Relaxed structures: LaN2

Films of LaN2 with (010) faces were cut to different thicknesses. Each has the bulk's composition, and bare surfaces. The in-plane lattice was held at the bulk's, and all atoms relaxed.

LaN2 (C2/c), relaxed in PBEsol:
{"group": "C2/c", "cell": {"a": 6.688, "b": 4.081, "c": 6.406, "beta": 103.41}, "sites": [["La", "4e", 0, 0.2066, 0.25], ["N", "8f", 0.198, 0.3685, 0.9472]]}

The (010) surface of LaN2 (C2/c), 4.1 Å film, relaxed in r2SCAN:
12
Lattice="6.5021 0.0196 0 -1.5688 6.5568 0 0 0 16.0116" pbc="T T F"
N 3.105 2.171 6.663
N 5.079 4.416 6.663
La 4.877 0.015 6.947
La 0.841 3.283 7.358
N 2.575 1.341 7.49
N -0.892 5.225 7.49
N 5.826 1.351 8.522
N 2.359 5.235 8.522
La 4.092 3.293 8.654
La 1.626 0.005 9.065
N -0.146 2.161 9.348
N 1.828 4.406 9.348

The (010) surface of LaN2 (C2/c), 4.1 Å film, relaxed in PBEsol:
12
Lattice="6.4038 0.0066 0 -1.5581 6.5047 0 0 0 16.0116" pbc="T T F"
N 3.073 2.142 6.652
N 4.975 4.372 6.652
La 4.803 0.005 6.95
La 0.822 3.254 7.36
N 2.543 1.324 7.486
N -0.899 5.184 7.486
N 5.745 1.327 8.526
N 2.303 5.188 8.526
La 4.024 3.257 8.651
La 1.601 0.002 9.061
N -0.129 2.139 9.36
N 1.773 4.369 9.36

The (010) surface of LaN2 (C2/c), 6.1 Å film, relaxed in r2SCAN:
18
Lattice="6.5021 0.0196 0 -1.5688 6.5568 0 0 0 18.051" pbc="T T F"
N 3.042 2.181 6.555
N 5.143 4.405 6.555
La 4.877 0.015 6.929
N 2.622 1.401 7.441
N -0.94 5.165 7.441
La 0.841 3.283 7.506
N 5.8 1.359 8.481
N 2.384 5.227 8.481
La 4.092 3.293 8.93
La 1.626 0.005 9.121
N -0.082 1.939 9.57
N 1.765 4.627 9.57
La 4.877 0.015 10.545
N 3.096 1.897 10.61
N 5.088 4.689 10.61
La 0.841 3.283 11.122
N 2.676 1.117 11.496
N -0.994 5.45 11.496

The (010) surface of LaN2 (C2/c), 6.1 Å film, relaxed in PBEsol:
18
Lattice="6.4038 0.0066 0 -1.5581 6.5047 0 0 0 18.051" pbc="T T F"
N 3.016 2.156 6.584
N 5.032 4.359 6.584
La 4.803 0.005 6.933
N 2.585 1.375 7.464
La 0.822 3.254 7.538
N -0.941 5.133 7.464
N 5.715 1.331 8.486
N 2.333 5.183 8.486
La 4.024 3.257 8.915
La 1.601 0.002 9.136
N -0.09 1.928 9.565
N 1.734 4.58 9.565
La 4.803 0.005 10.513
N 3.04 1.884 10.587
N 5.007 4.631 10.587
La 0.822 3.254 11.118
N 2.609 1.103 11.467
N -0.965 5.405 11.467

The (010) surface of LaN2 (C2/c), 8.2 Å film, relaxed in r2SCAN:
24
Lattice="6.5021 0.0196 0 -1.5688 6.5568 0 0 0 20.0904" pbc="T T F"
N 3.014 2.11 6.508
N 5.17 4.476 6.508
La 4.877 0.015 6.892
N 2.63 1.394 7.45
La 0.841 3.283 7.44
N -0.948 5.172 7.45
N 5.857 1.359 8.388
N 2.327 5.228 8.388
La 4.092 3.293 8.944
La 1.626 0.005 9.212
N -0.094 1.956 9.457
N 1.777 4.61 9.457
N 3.157 1.966 10.633
N 5.028 4.62 10.633
La 4.877 0.015 10.878
La 0.841 3.283 11.146
N 2.606 1.349 11.703
N -0.924 5.218 11.703
N 5.881 1.404 12.641
N 2.304 5.182 12.641
La 4.092 3.293 12.65
La 1.626 0.005 13.198
N -0.237 2.1 13.583
N 1.919 4.467 13.583

The (010) surface of LaN2 (C2/c), 8.2 Å film, relaxed in PBEsol:
24
Lattice="6.4038 0.0066 0 -1.5581 6.5047 0 0 0 20.0904" pbc="T T F"
N 2.994 2.085 6.549
N 5.054 4.43 6.549
La 4.803 0.005 6.911
N 2.588 1.365 7.485
La 0.822 3.254 7.471
N -0.944 5.143 7.485
N 5.773 1.323 8.419
N 2.274 5.192 8.419
La 4.024 3.257 8.924
La 1.601 0.002 9.231
N -0.095 1.953 9.464
N 1.738 4.555 9.464
N 3.107 1.957 10.627
N 4.94 4.558 10.627
La 4.803 0.005 10.86
La 0.822 3.254 11.167
N 2.571 1.32 11.671
N -0.927 5.188 11.671
N 5.79 1.368 12.605
La 4.024 3.257 12.619
N 2.257 5.147 12.605
La 1.601 0.002 13.18
N -0.208 2.082 13.541
N 1.852 4.426 13.541
